Relaxed structures from a DFT study of these cases:
- a single Ir adatom on bare ZrN(100)
- a 2-atom Ir cluster on bare ZrN(100)
- a 3-atom Ir cluster on bare ZrN(100)
- a 4-atom Ir cluster on bare ZrN(100)
- a 5-atom Ir cluster on bare ZrN(100)
- a 6-atom Ir cluster on bare ZrN(100)

They can include metastable forms and reference structures, such as a clean host or a free molecule. Learned potentials proposed many of the starting structures, and made any amorphous part.

A slab (IrN52Zr52, net moment 0.9 μB), relaxed in r2SCAN+rVV10 with the first 52 atoms held:
105
Lattice="11.6696 0 0 0 11.6696 0 0 0 25.4" pbc="T T F"
N 0 0 2
Zr 2.244 0.449 2
N 4.488 0.898 2
Zr 6.732 1.346 2
N 8.977 1.795 2
Zr 11.221 2.244 2
N 1.795 2.693 2
Zr 4.04 3.142 2
N 6.284 3.591 2
Zr 8.528 4.04 2
N 10.772 4.488 2
Zr 1.346 4.937 2
N 3.591 5.386 2
Zr 5.835 5.835 2
N 8.079 6.284 2
Zr 10.323 6.732 2
N 0.898 7.181 2
Zr 3.142 7.63 2
N 5.386 8.079 2
Zr 7.63 8.528 2
N 9.874 8.977 2
Zr 0.449 9.425 2
N 2.693 9.874 2
Zr 4.937 10.323 2
N 7.181 10.772 2
Zr 9.425 11.221 2
Zr 0 0 4.289
N 2.244 0.449 4.289
Zr 4.488 0.898 4.289
N 6.732 1.346 4.289
Zr 8.977 1.795 4.289
N 11.221 2.244 4.289
Zr 1.795 2.693 4.289
N 4.04 3.142 4.289
Zr 6.284 3.591 4.289
N 8.528 4.04 4.289
Zr 10.772 4.488 4.289
N 1.346 4.937 4.289
Zr 3.591 5.386 4.289
N 5.835 5.835 4.289
Zr 8.079 6.284 4.289
N 10.323 6.732 4.289
Zr 0.898 7.181 4.289
N 3.142 7.63 4.289
Zr 5.386 8.079 4.289
N 7.63 8.528 4.289
Zr 9.874 8.977 4.289
N 0.449 9.425 4.289
Zr 2.693 9.874 4.289
N 4.937 10.323 4.289
Zr 7.181 10.772 4.289
N 9.425 11.221 4.289
Zr 1.347 4.937 6.53
N 0 0.005 6.612
Zr 2.244 0.449 6.574
N 4.484 0.904 6.609
Zr 6.734 1.346 6.583
N 8.983 1.799 6.609
Zr 11.226 2.253 6.575
Zr 4.031 3.147 6.575
N 6.279 3.591 6.612
Zr 8.528 4.04 6.574
Zr 5.835 5.835 6.575
N 8.084 6.284 6.612
Zr 10.332 6.727 6.575
Zr 3.136 7.622 6.575
N 5.38 8.075 6.609
Zr 7.628 8.528 6.583
N 9.878 8.97 6.609
Zr 0.449 9.425 6.574
N 2.693 9.869 6.612
Zr 4.938 10.325 6.583
N 7.181 10.772 6.602
Zr 9.425 11.219 6.583
N 1.797 2.69 6.664
N 10.769 4.487 6.664
N 3.594 5.388 6.664
N 0.896 7.184 6.664
N 1.347 4.937 8.607
Zr 4.497 0.894 8.777
Zr 8.973 1.786 8.777
Zr 6.291 3.587 8.776
Zr 8.072 6.288 8.776
Zr 5.39 8.088 8.777
Zr 9.865 8.981 8.777
Zr 2.697 9.882 8.776
Zr 7.181 10.772 8.779
Zr 11.665 11.663 8.776
N 2.239 0.471 8.92
N 6.73 1.348 8.93
N 11.215 2.232 8.88
Zr 1.794 2.699 8.892
N 4.052 3.136 8.88
N 8.55 4.044 8.92
Zr 10.778 4.49 8.892
Zr 3.585 5.384 8.892
N 5.813 5.83 8.92
N 10.311 6.738 8.88
Zr 0.899 7.175 8.892
N 3.148 7.642 8.88
N 7.633 8.527 8.93
N 0.454 9.403 8.92
N 4.936 10.321 8.93
N 9.427 11.223 8.93
Ir 1.347 4.937 10.629

A slab (IrN52Zr52, net moment 0.9 μB), relaxed in RPBE with the first 52 atoms held:
105
Lattice="11.6696 0 0 0 11.6696 0 0 0 25.4" pbc="T T F"
N 0 0 2
Zr 2.244 0.449 2
N 4.488 0.898 2
Zr 6.732 1.346 2
N 8.977 1.795 2
Zr 11.221 2.244 2
N 1.795 2.693 2
Zr 4.04 3.142 2
N 6.284 3.591 2
Zr 8.528 4.04 2
N 10.772 4.488 2
Zr 1.346 4.937 2
N 3.591 5.386 2
Zr 5.835 5.835 2
N 8.079 6.284 2
Zr 10.323 6.732 2
N 0.898 7.181 2
Zr 3.142 7.63 2
N 5.386 8.079 2
Zr 7.63 8.528 2
N 9.874 8.977 2
Zr 0.449 9.425 2
N 2.693 9.874 2
Zr 4.937 10.323 2
N 7.181 10.772 2
Zr 9.425 11.221 2
Zr 0 0 4.289
N 2.244 0.449 4.289
Zr 4.488 0.898 4.289
N 6.732 1.346 4.289
Zr 8.977 1.795 4.289
N 11.221 2.244 4.289
Zr 1.795 2.693 4.289
N 4.04 3.142 4.289
Zr 6.284 3.591 4.289
N 8.528 4.04 4.289
Zr 10.772 4.488 4.289
N 1.346 4.937 4.289
Zr 3.591 5.386 4.289
N 5.835 5.835 4.289
Zr 8.079 6.284 4.289
N 10.323 6.732 4.289
Zr 0.898 7.181 4.289
N 3.142 7.63 4.289
Zr 5.386 8.079 4.289
N 7.63 8.528 4.289
Zr 9.874 8.977 4.289
N 0.449 9.425 4.289
Zr 2.693 9.874 4.289
N 4.937 10.323 4.289
Zr 7.181 10.772 4.289
N 9.425 11.221 4.289
N 0.001 0.003 6.64
Zr 2.244 0.45 6.614
N 4.485 0.902 6.638
Zr 6.734 1.346 6.623
N 8.981 1.799 6.638
Zr 11.225 2.251 6.617
Zr 4.032 3.147 6.617
N 6.28 3.591 6.64
Zr 8.529 4.04 6.614
Zr 1.347 4.937 6.569
Zr 5.834 5.835 6.614
N 8.082 6.283 6.64
Zr 10.33 6.728 6.617
Zr 3.137 7.623 6.617
N 5.381 8.076 6.639
Zr 7.629 8.528 6.623
N 9.878 8.972 6.639
Zr 0.449 9.424 6.614
N 2.692 9.871 6.641
Zr 4.938 10.324 6.623
N 7.181 10.772 6.633
Zr 9.425 11.22 6.623
N 1.797 2.693 6.694
N 10.772 4.487 6.694
N 3.591 5.387 6.694
N 0.896 7.181 6.694
N 1.347 4.937 8.693
Zr 4.498 0.893 8.834
Zr 8.972 1.785 8.834
Zr 6.291 3.586 8.832
Zr 8.072 6.289 8.832
Zr 5.391 8.089 8.834
Zr 9.864 8.982 8.834
Zr 2.698 9.881 8.832
Zr 7.181 10.772 8.836
Zr 11.665 11.663 8.832
Zr 1.795 2.693 8.947
Zr 10.772 4.488 8.947
Zr 3.591 5.386 8.947
Zr 0.898 7.181 8.947
N 2.24 0.465 9.002
N 6.731 1.347 9.009
N 11.214 2.23 8.961
N 4.053 3.135 8.961
N 8.544 4.044 9.002
N 5.819 5.83 9.002
N 10.309 6.74 8.961
N 3.149 7.644 8.961
N 7.632 8.527 9.009
N 0.453 9.409 9.002
N 4.936 10.321 9.009
N 9.426 11.223 9.009
Ir 1.347 4.937 10.728

A slab (IrN52Zr52, net moment 0.7 μB), relaxed in PBEsol with the first 52 atoms held:
105
Lattice="11.6696 0 0 0 11.6696 0 0 0 25.4" pbc="T T F"
N 0 0 2
Zr 2.244 0.449 2
N 4.488 0.898 2
Zr 6.732 1.346 2
N 8.977 1.795 2
Zr 11.221 2.244 2
N 1.795 2.693 2
Zr 4.04 3.142 2
N 6.284 3.591 2
Zr 8.528 4.04 2
N 10.772 4.488 2
Zr 1.346 4.937 2
N 3.591 5.386 2
Zr 5.835 5.835 2
N 8.079 6.284 2
Zr 10.323 6.732 2
N 0.898 7.181 2
Zr 3.142 7.63 2
N 5.386 8.079 2
Zr 7.63 8.528 2
N 9.874 8.977 2
Zr 0.449 9.425 2
N 2.693 9.874 2
Zr 4.937 10.323 2
N 7.181 10.772 2
Zr 9.425 11.221 2
Zr 0 0 4.289
N 2.244 0.449 4.289
Zr 4.488 0.898 4.289
N 6.732 1.346 4.289
Zr 8.977 1.795 4.289
N 11.221 2.244 4.289
Zr 1.795 2.693 4.289
N 4.04 3.142 4.289
Zr 6.284 3.591 4.289
N 8.528 4.04 4.289
Zr 10.772 4.488 4.289
N 1.346 4.937 4.289
Zr 3.591 5.386 4.289
N 5.835 5.835 4.289
Zr 8.079 6.284 4.289
N 10.323 6.732 4.289
Zr 0.898 7.181 4.289
N 3.142 7.63 4.289
Zr 5.386 8.079 4.289
N 7.63 8.528 4.289
Zr 9.874 8.977 4.289
N 0.449 9.425 4.289
Zr 2.693 9.874 4.289
N 4.937 10.323 4.289
Zr 7.181 10.772 4.289
N 9.425 11.221 4.289
Zr 1.347 4.937 6.515
N 0 0.002 6.582
Zr 2.244 0.45 6.55
N 4.486 0.901 6.581
Zr 6.733 1.346 6.556
N 8.98 1.798 6.581
Zr 11.225 2.252 6.556
N 1.796 2.692 6.625
Zr 4.032 3.147 6.556
N 6.282 3.591 6.582
Zr 8.529 4.04 6.55
N 10.771 4.487 6.625
N 3.592 5.387 6.625
Zr 5.834 5.835 6.551
N 8.081 6.283 6.582
Zr 10.331 6.728 6.556
N 0.897 7.182 6.625
Zr 3.137 7.622 6.556
N 5.383 8.076 6.581
Zr 7.629 8.529 6.556
N 9.877 8.973 6.581
Zr 0.449 9.424 6.55
N 2.692 9.873 6.582
Zr 4.938 10.324 6.556
N 7.181 10.772 6.577
Zr 9.425 11.22 6.556
N 1.347 4.937 8.605
Zr 4.498 0.894 8.73
Zr 8.973 1.786 8.73
Zr 6.29 3.586 8.729
Zr 8.073 6.289 8.729
Zr 5.39 8.088 8.731
Zr 9.865 8.98 8.73
Zr 2.698 9.88 8.729
Zr 7.181 10.772 8.731
Zr 11.664 11.664 8.729
Zr 1.797 2.685 8.823
Zr 10.764 4.487 8.823
Zr 3.599 5.388 8.823
Zr 0.896 7.19 8.823
N 2.241 0.461 8.877
N 6.731 1.346 8.883
N 11.213 2.229 8.851
N 4.055 3.134 8.851
N 8.54 4.043 8.877
N 5.823 5.832 8.877
N 10.308 6.741 8.851
N 3.15 7.646 8.851
N 7.632 8.528 8.883
N 0.452 9.413 8.877
N 4.938 10.322 8.883
N 9.425 11.222 8.883
Ir 1.347 4.937 10.55

A slab (Ir2N52Zr52, net moment 0.3 μB), relaxed in r2SCAN+rVV10 with the first 52 atoms held:
106
Lattice="11.6696 0 0 0 11.6696 0 0 0 25.4" pbc="T T F"
N 0 0 2
Zr 2.244 0.449 2
N 4.488 0.898 2
Zr 6.732 1.346 2
N 8.977 1.795 2
Zr 11.221 2.244 2
N 1.795 2.693 2
Zr 4.04 3.142 2
N 6.284 3.591 2
Zr 8.528 4.04 2
N 10.772 4.488 2
Zr 1.346 4.937 2
N 3.591 5.386 2
Zr 5.835 5.835 2
N 8.079 6.284 2
Zr 10.323 6.732 2
N 0.898 7.181 2
Zr 3.142 7.63 2
N 5.386 8.079 2
Zr 7.63 8.528 2
N 9.874 8.977 2
Zr 0.449 9.425 2
N 2.693 9.874 2
Zr 4.937 10.323 2
N 7.181 10.772 2
Zr 9.425 11.221 2
Zr 0 0 4.289
N 2.244 0.449 4.289
Zr 4.488 0.898 4.289
N 6.732 1.346 4.289
Zr 8.977 1.795 4.289
N 11.221 2.244 4.289
Zr 1.795 2.693 4.289
N 4.04 3.142 4.289
Zr 6.284 3.591 4.289
N 8.528 4.04 4.289
Zr 10.772 4.488 4.289
N 1.346 4.937 4.289
Zr 3.591 5.386 4.289
N 5.835 5.835 4.289
Zr 8.079 6.284 4.289
N 10.323 6.732 4.289
Zr 0.898 7.181 4.289
N 3.142 7.63 4.289
Zr 5.386 8.079 4.289
N 7.63 8.528 4.289
Zr 9.874 8.977 4.289
N 0.449 9.425 4.289
Zr 2.693 9.874 4.289
N 4.937 10.323 4.289
Zr 7.181 10.772 4.289
N 9.425 11.221 4.289
Zr 2.237 0.446 6.561
N 4.486 0.895 6.609
Zr 6.736 1.352 6.581
N 8.98 1.788 6.602
Zr 11.219 2.237 6.576
N 1.795 2.693 6.621
Zr 4.041 3.149 6.576
N 6.28 3.599 6.602
Zr 8.524 4.034 6.581
N 10.775 4.492 6.609
Zr 1.353 4.94 6.56
Zr 5.83 5.838 6.573
N 8.078 6.284 6.619
Zr 10.323 6.741 6.559
Zr 3.13 7.637 6.569
Zr 7.63 8.528 6.573
Zr 0.461 9.418 6.569
Zr 4.937 10.314 6.559
N 7.182 10.771 6.619
Zr 9.43 11.218 6.573
N 3.59 5.387 6.659
N 0.891 7.171 6.658
N 5.389 8.08 6.663
N 9.872 8.976 6.662
N 2.7 9.885 6.658
N 0.001 11.668 6.658
N 3.193 7.6 8.671
N 0.397 9.457 8.673
Zr 4.506 0.929 8.769
Zr 8.965 1.801 8.778
Zr 1.795 2.693 8.779
Zr 6.295 3.584 8.778
Zr 10.754 4.457 8.769
Zr 8.084 6.268 8.78
Zr 7.176 10.788 8.78
Zr 11.652 0.015 8.879
N 2.261 0.456 8.871
N 6.738 1.346 8.938
N 11.221 2.232 8.937
N 4.039 3.155 8.936
N 8.522 4.04 8.937
N 1.33 4.93 8.87
Zr 3.609 5.372 8.881
N 5.843 5.83 8.882
N 10.324 6.712 8.871
Zr 0.86 7.128 8.932
Zr 5.407 8.068 8.881
N 7.63 8.528 8.932
Zr 9.853 8.987 8.88
Zr 2.73 9.928 8.932
N 4.936 10.344 8.871
N 9.417 11.226 8.883
Ir 2.896 7.791 10.61
Ir 0.704 9.258 10.61

A slab (Ir2N52Zr52, net moment 1.3 μB), relaxed in r2SCAN+rVV10 with the first 52 atoms held:
106
Lattice="11.6696 0 0 0 11.6696 0 0 0 25.4" pbc="T T F"
N 0 0 2
Zr 2.244 0.449 2
N 4.488 0.898 2
Zr 6.732 1.346 2
N 8.977 1.795 2
Zr 11.221 2.244 2
N 1.795 2.693 2
Zr 4.04 3.142 2
N 6.284 3.591 2
Zr 8.528 4.04 2
N 10.772 4.488 2
Zr 1.346 4.937 2
N 3.591 5.386 2
Zr 5.835 5.835 2
N 8.079 6.284 2
Zr 10.323 6.732 2
N 0.898 7.181 2
Zr 3.142 7.63 2
N 5.386 8.079 2
Zr 7.63 8.528 2
N 9.874 8.977 2
Zr 0.449 9.425 2
N 2.693 9.874 2
Zr 4.937 10.323 2
N 7.181 10.772 2
Zr 9.425 11.221 2
Zr 0 0 4.289
N 2.244 0.449 4.289
Zr 4.488 0.898 4.289
N 6.732 1.346 4.289
Zr 8.977 1.795 4.289
N 11.221 2.244 4.289
Zr 1.795 2.693 4.289
N 4.04 3.142 4.289
Zr 6.284 3.591 4.289
N 8.528 4.04 4.289
Zr 10.772 4.488 4.289
N 1.346 4.937 4.289
Zr 3.591 5.386 4.289
N 5.835 5.835 4.289
Zr 8.079 6.284 4.289
N 10.323 6.732 4.289
Zr 0.898 7.181 4.289
N 3.142 7.63 4.289
Zr 5.386 8.079 4.289
N 7.63 8.528 4.289
Zr 9.874 8.977 4.289
N 0.449 9.425 4.289
Zr 2.693 9.874 4.289
N 4.937 10.323 4.289
Zr 7.181 10.772 4.289
N 9.425 11.221 4.289
Zr 2.236 0.455 6.565
N 4.481 0.896 6.618
Zr 6.733 1.348 6.573
Zr 11.22 2.245 6.553
Zr 4.039 3.141 6.572
N 6.291 3.593 6.618
Zr 8.537 4.033 6.566
Zr 1.34 4.928 6.566
N 3.581 5.382 6.613
Zr 5.832 5.837 6.584
N 8.083 6.274 6.613
Zr 10.325 6.732 6.573
N 0.9 7.174 6.618
Zr 3.144 7.633 6.584
N 5.386 8.079 6.599
Zr 7.628 8.525 6.583
N 9.872 8.984 6.619
Zr 0.447 9.425 6.572
N 2.689 9.884 6.613
Zr 4.94 10.321 6.584
N 7.191 10.776 6.613
Zr 9.431 11.23 6.565
N 8.971 1.793 6.664
N 1.801 2.695 6.665
N 10.77 4.494 6.664
N 0.003 11.664 6.665
N 11.222 2.242 8.611
Zr 4.498 0.894 8.779
Zr 6.274 3.595 8.779
Zr 3.601 5.399 8.778
Zr 8.066 6.294 8.778
Zr 0.901 7.191 8.779
Zr 5.386 8.079 8.779
Zr 9.87 8.967 8.779
Zr 2.706 9.864 8.778
Zr 7.17 10.759 8.778
Zr -0.001 0.008 8.908
N 2.26 0.442 8.853
N 6.75 1.35 8.922
Zr 8.986 1.796 8.91
Zr 1.787 2.692 8.909
N 4.022 3.138 8.922
N 8.511 4.047 8.851
Zr 10.774 4.478 8.911
N 1.354 4.954 8.851
N 5.839 5.832 8.93
N 10.327 6.715 8.922
N 3.139 7.626 8.931
N 7.634 8.532 8.931
N 0.445 9.443 8.922
N 4.933 10.327 8.931
N 9.418 11.204 8.852
Ir 11.214 2.256 10.627
Ir 11.182 2.309 12.934

A slab (Ir2N52Zr52), relaxed in RPBE with the first 52 atoms held:
106
Lattice="11.6696 0 0 0 11.6696 0 0 0 25.4" pbc="T T F"
N 0 0 2
Zr 2.244 0.449 2
N 4.488 0.898 2
Zr 6.732 1.346 2
N 8.977 1.795 2
Zr 11.221 2.244 2
N 1.795 2.693 2
Zr 4.04 3.142 2
N 6.284 3.591 2
Zr 8.528 4.04 2
N 10.772 4.488 2
Zr 1.346 4.937 2
N 3.591 5.386 2
Zr 5.835 5.835 2
N 8.079 6.284 2
Zr 10.323 6.732 2
N 0.898 7.181 2
Zr 3.142 7.63 2
N 5.386 8.079 2
Zr 7.63 8.528 2
N 9.874 8.977 2
Zr 0.449 9.425 2
N 2.693 9.874 2
Zr 4.937 10.323 2
N 7.181 10.772 2
Zr 9.425 11.221 2
Zr 0 0 4.289
N 2.244 0.449 4.289
Zr 4.488 0.898 4.289
N 6.732 1.346 4.289
Zr 8.977 1.795 4.289
N 11.221 2.244 4.289
Zr 1.795 2.693 4.289
N 4.04 3.142 4.289
Zr 6.284 3.591 4.289
N 8.528 4.04 4.289
Zr 10.772 4.488 4.289
N 1.346 4.937 4.289
Zr 3.591 5.386 4.289
N 5.835 5.835 4.289
Zr 8.079 6.284 4.289
N 10.323 6.732 4.289
Zr 0.898 7.181 4.289
N 3.142 7.63 4.289
Zr 5.386 8.079 4.289
N 7.63 8.528 4.289
Zr 9.874 8.977 4.289
N 0.449 9.425 4.289
Zr 2.693 9.874 4.289
N 4.937 10.323 4.289
Zr 7.181 10.772 4.289
N 9.425 11.221 4.289
Zr 2.239 0.446 6.598
N 4.485 0.895 6.635
Zr 6.736 1.351 6.62
N 8.979 1.789 6.631
Zr 11.218 2.238 6.615
N 1.795 2.693 6.649
Zr 4.042 3.148 6.614
N 6.282 3.597 6.631
Zr 8.525 4.035 6.62
N 10.775 4.491 6.635
Zr 1.352 4.94 6.598
Zr 5.831 5.836 6.612
N 8.079 6.285 6.647
Zr 10.324 6.739 6.597
Zr 3.13 7.637 6.613
Zr 7.63 8.528 6.611
Zr 0.461 9.419 6.613
Zr 4.936 10.316 6.597
N 7.181 10.771 6.646
Zr 9.429 11.22 6.612
N 3.59 5.389 6.685
N 0.892 7.173 6.696
N 5.386 8.08 6.689
N 9.874 8.976 6.688
N 2.698 9.883 6.696
N 0.001 11.666 6.685
N 3.196 7.597 8.749
Zr 4.506 0.929 8.823
Zr 8.965 1.802 8.834
Zr 1.795 2.693 8.832
Zr 6.295 3.584 8.834
Zr 10.754 4.457 8.823
Zr 8.084 6.267 8.833
N 0.394 9.459 8.75
Zr 7.176 10.789 8.833
Zr 11.648 0.019 8.931
N 2.261 0.458 8.945
N 1.329 4.928 8.945
Zr 3.612 5.367 8.932
N 10.322 6.711 8.947
Zr 5.412 8.067 8.932
Zr 9.848 8.988 8.931
N 4.938 10.344 8.947
N 6.738 1.346 9.013
N 11.221 2.236 9.017
N 4.039 3.15 9.017
N 8.523 4.04 9.013
N 5.847 5.828 8.961
Zr 0.861 7.129 9.001
N 7.63 8.528 9.015
Zr 2.729 9.927 9.001
N 9.414 11.227 8.961
Ir 2.903 7.785 10.715
Ir 0.693 9.267 10.716

A slab (Ir2N52Zr52), relaxed in PBEsol with the first 52 atoms held:
106
Lattice="11.6696 0 0 0 11.6696 0 0 0 25.4" pbc="T T F"
N 0 0 2
Zr 2.244 0.449 2
N 4.488 0.898 2
Zr 6.732 1.346 2
N 8.977 1.795 2
Zr 11.221 2.244 2
N 1.795 2.693 2
Zr 4.04 3.142 2
N 6.284 3.591 2
Zr 8.528 4.04 2
N 10.772 4.488 2
Zr 1.346 4.937 2
N 3.591 5.386 2
Zr 5.835 5.835 2
N 8.079 6.284 2
Zr 10.323 6.732 2
N 0.898 7.181 2
Zr 3.142 7.63 2
N 5.386 8.079 2
Zr 7.63 8.528 2
N 9.874 8.977 2
Zr 0.449 9.425 2
N 2.693 9.874 2
Zr 4.937 10.323 2
N 7.181 10.772 2
Zr 9.425 11.221 2
Zr 0 0 4.289
N 2.244 0.449 4.289
Zr 4.488 0.898 4.289
N 6.732 1.346 4.289
Zr 8.977 1.795 4.289
N 11.221 2.244 4.289
Zr 1.795 2.693 4.289
N 4.04 3.142 4.289
Zr 6.284 3.591 4.289
N 8.528 4.04 4.289
Zr 10.772 4.488 4.289
N 1.346 4.937 4.289
Zr 3.591 5.386 4.289
N 5.835 5.835 4.289
Zr 8.079 6.284 4.289
N 10.323 6.732 4.289
Zr 0.898 7.181 4.289
N 3.142 7.63 4.289
Zr 5.386 8.079 4.289
N 7.63 8.528 4.289
Zr 9.874 8.977 4.289
N 0.449 9.425 4.289
Zr 2.693 9.874 4.289
N 4.937 10.323 4.289
Zr 7.181 10.772 4.289
N 9.425 11.221 4.289
Zr 2.238 0.447 6.54
Zr 1.353 4.939 6.54
Zr 10.323 6.741 6.539
Zr 4.938 10.315 6.539
N -0.001 0 6.619
N 4.487 0.896 6.579
Zr 6.737 1.351 6.555
N 8.979 1.79 6.576
Zr 11.219 2.239 6.552
N 1.795 2.693 6.589
Zr 4.041 3.147 6.552
N 6.281 3.596 6.576
Zr 8.524 4.035 6.554
N 10.773 4.49 6.579
N 3.591 5.386 6.619
Zr 5.832 5.836 6.551
N 8.079 6.283 6.588
N 0.891 7.171 6.627
Zr 3.13 7.636 6.559
N 5.388 8.079 6.62
Zr 7.63 8.528 6.552
N 9.872 8.977 6.62
Zr 0.46 9.42 6.559
N 2.7 9.885 6.627
N 7.181 10.772 6.588
Zr 9.429 11.22 6.551
Zr 4.505 0.926 8.723
Zr 8.966 1.801 8.731
Zr 1.795 2.693 8.73
Zr 6.295 3.584 8.731
Zr 10.755 4.46 8.723
Zr 8.084 6.269 8.731
N 3.209 7.587 8.655
N 0.381 9.469 8.656
Zr 7.177 10.787 8.731
Zr 11.648 0.021 8.814
N 2.263 0.46 8.835
N 1.328 4.926 8.835
Zr 3.612 5.365 8.814
N 5.849 5.825 8.849
N 10.321 6.709 8.836
Zr 5.414 8.067 8.813
Zr 9.847 8.989 8.813
N 4.94 10.347 8.836
N 6.738 1.347 8.887
N 11.218 2.239 8.889
N 4.042 3.147 8.889
N 8.522 4.039 8.887
Zr 0.856 7.122 8.875
N 7.63 8.528 8.889
Zr 2.734 9.933 8.875
N 9.412 11.23 8.85
Ir 2.874 7.804 10.559
Ir 0.721 9.248 10.559

A slab (Ir2N52Zr52, net moment 1 μB), relaxed in RPBE with the first 52 atoms held:
106
Lattice="11.6696 0 0 0 11.6696 0 0 0 25.4" pbc="T T F"
N 0 0 2
Zr 2.244 0.449 2
N 4.488 0.898 2
Zr 6.732 1.346 2
N 8.977 1.795 2
Zr 11.221 2.244 2
N 1.795 2.693 2
Zr 4.04 3.142 2
N 6.284 3.591 2
Zr 8.528 4.04 2
N 10.772 4.488 2
Zr 1.346 4.937 2
N 3.591 5.386 2
Zr 5.835 5.835 2
N 8.079 6.284 2
Zr 10.323 6.732 2
N 0.898 7.181 2
Zr 3.142 7.63 2
N 5.386 8.079 2
Zr 7.63 8.528 2
N 9.874 8.977 2
Zr 0.449 9.425 2
N 2.693 9.874 2
Zr 4.937 10.323 2
N 7.181 10.772 2
Zr 9.425 11.221 2
Zr 0 0 4.289
N 2.244 0.449 4.289
Zr 4.488 0.898 4.289
N 6.732 1.346 4.289
Zr 8.977 1.795 4.289
N 11.221 2.244 4.289
Zr 1.795 2.693 4.289
N 4.04 3.142 4.289
Zr 6.284 3.591 4.289
N 8.528 4.04 4.289
Zr 10.772 4.488 4.289
N 1.346 4.937 4.289
Zr 3.591 5.386 4.289
N 5.835 5.835 4.289
Zr 8.079 6.284 4.289
N 10.323 6.732 4.289
Zr 0.898 7.181 4.289
N 3.142 7.63 4.289
Zr 5.386 8.079 4.289
N 7.63 8.528 4.289
Zr 9.874 8.977 4.289
N 0.449 9.425 4.289
Zr 2.693 9.874 4.289
N 4.937 10.323 4.289
Zr 7.181 10.772 4.289
N 9.425 11.221 4.289
Zr 2.237 0.453 6.606
N 4.483 0.897 6.646
Zr 6.735 1.347 6.613
Zr 11.22 2.243 6.605
Zr 4.038 3.141 6.612
N 6.289 3.592 6.646
Zr 8.534 4.034 6.606
Zr 1.343 4.931 6.605
N 3.584 5.383 6.641
Zr 5.833 5.836 6.623
N 8.082 6.277 6.641
Zr 10.323 6.731 6.612
N 0.899 7.176 6.646
Zr 3.143 7.632 6.623
N 5.386 8.079 6.632
Zr 7.629 8.527 6.623
N 9.873 8.982 6.646
Zr 0.448 9.428 6.612
N 2.69 9.882 6.641
Zr 4.939 10.322 6.623
N 7.188 10.775 6.642
Zr 9.43 11.228 6.607
N 8.973 1.794 6.694
N 1.799 2.695 6.693
N 10.77 4.492 6.693
N 0.002 11.666 6.694
N 11.221 2.243 8.689
Zr 4.498 0.893 8.835
Zr 6.273 3.596 8.835
Zr 3.6 5.399 8.834
Zr 8.066 6.294 8.834
Zr 0.903 7.191 8.834
Zr 5.386 8.079 8.837
Zr 9.869 8.967 8.835
Zr 2.706 9.864 8.834
Zr 7.171 10.759 8.834
N 2.264 0.44 8.931
N 8.508 4.05 8.929
N 1.356 4.958 8.928
N 9.416 11.202 8.931
Zr 0 0.004 8.969
N 6.745 1.351 9.003
Zr 8.982 1.795 8.97
Zr 1.794 2.694 8.964
N 4.026 3.139 9.003
Zr 10.771 4.488 8.964
N 5.838 5.833 9.008
N 10.327 6.719 9.002
N 3.14 7.627 9.008
N 7.632 8.531 9.008
N 0.446 9.439 9.004
N 4.934 10.325 9.008
Ir 11.218 2.253 10.729
Ir 11.204 2.276 13.046

A slab (Ir2N52Zr52, net moment 0.7 μB), relaxed in PBEsol with the first 52 atoms held:
106
Lattice="11.6696 0 0 0 11.6696 0 0 0 25.4" pbc="T T F"
N 0 0 2
Zr 2.244 0.449 2
N 4.488 0.898 2
Zr 6.732 1.346 2
N 8.977 1.795 2
Zr 11.221 2.244 2
N 1.795 2.693 2
Zr 4.04 3.142 2
N 6.284 3.591 2
Zr 8.528 4.04 2
N 10.772 4.488 2
Zr 1.346 4.937 2
N 3.591 5.386 2
Zr 5.835 5.835 2
N 8.079 6.284 2
Zr 10.323 6.732 2
N 0.898 7.181 2
Zr 3.142 7.63 2
N 5.386 8.079 2
Zr 7.63 8.528 2
N 9.874 8.977 2
Zr 0.449 9.425 2
N 2.693 9.874 2
Zr 4.937 10.323 2
N 7.181 10.772 2
Zr 9.425 11.221 2
Zr 0 0 4.289
N 2.244 0.449 4.289
Zr 4.488 0.898 4.289
N 6.732 1.346 4.289
Zr 8.977 1.795 4.289
N 11.221 2.244 4.289
Zr 1.795 2.693 4.289
N 4.04 3.142 4.289
Zr 6.284 3.591 4.289
N 8.528 4.04 4.289
Zr 10.772 4.488 4.289
N 1.346 4.937 4.289
Zr 3.591 5.386 4.289
N 5.835 5.835 4.289
Zr 8.079 6.284 4.289
N 10.323 6.732 4.289
Zr 0.898 7.181 4.289
N 3.142 7.63 4.289
Zr 5.386 8.079 4.289
N 7.63 8.528 4.289
Zr 9.874 8.977 4.289
N 0.449 9.425 4.289
Zr 2.693 9.874 4.289
N 4.937 10.323 4.289
Zr 7.181 10.772 4.289
N 9.425 11.221 4.289
Zr 2.236 0.454 6.547
Zr 11.222 2.245 6.548
Zr 8.536 4.034 6.547
Zr 1.341 4.929 6.547
Zr 9.431 11.228 6.547
N 4.484 0.896 6.588
Zr 6.734 1.348 6.551
N 8.971 1.793 6.626
N 1.801 2.695 6.625
Zr 4.037 3.14 6.551
N 6.288 3.592 6.589
N 10.77 4.495 6.627
N 3.585 5.384 6.586
Zr 5.833 5.836 6.556
N 8.082 6.277 6.586
Zr 10.325 6.73 6.552
N 0.899 7.177 6.589
Zr 3.143 7.632 6.556
N 5.386 8.079 6.577
Zr 7.629 8.526 6.556
N 9.873 8.981 6.589
Zr 0.447 9.428 6.552
N 2.69 9.88 6.586
Zr 4.938 10.321 6.556
N 7.187 10.774 6.586
N 0.002 11.663 6.626
N 11.222 2.242 8.595
Zr 4.495 0.893 8.732
Zr 6.277 3.595 8.732
Zr 3.597 5.396 8.731
Zr 8.068 6.29 8.732
Zr 0.902 7.188 8.733
Zr 5.386 8.079 8.732
Zr 9.87 8.969 8.733
Zr 2.704 9.867 8.732
Zr 7.174 10.761 8.731
Zr 11.668 0.003 8.849
N 2.267 0.437 8.824
Zr 8.976 1.795 8.846
Zr 1.796 2.692 8.843
N 8.504 4.052 8.822
Zr 10.772 4.487 8.848
N 1.359 4.96 8.823
N 9.413 11.197 8.823
N 6.744 1.349 8.877
N 4.028 3.139 8.877
N 5.838 5.834 8.881
N 10.326 6.72 8.878
N 3.141 7.627 8.881
N 7.631 8.531 8.881
N 0.446 9.437 8.879
N 4.934 10.324 8.881
Ir 11.213 2.257 10.572
Ir 11.175 2.318 12.834
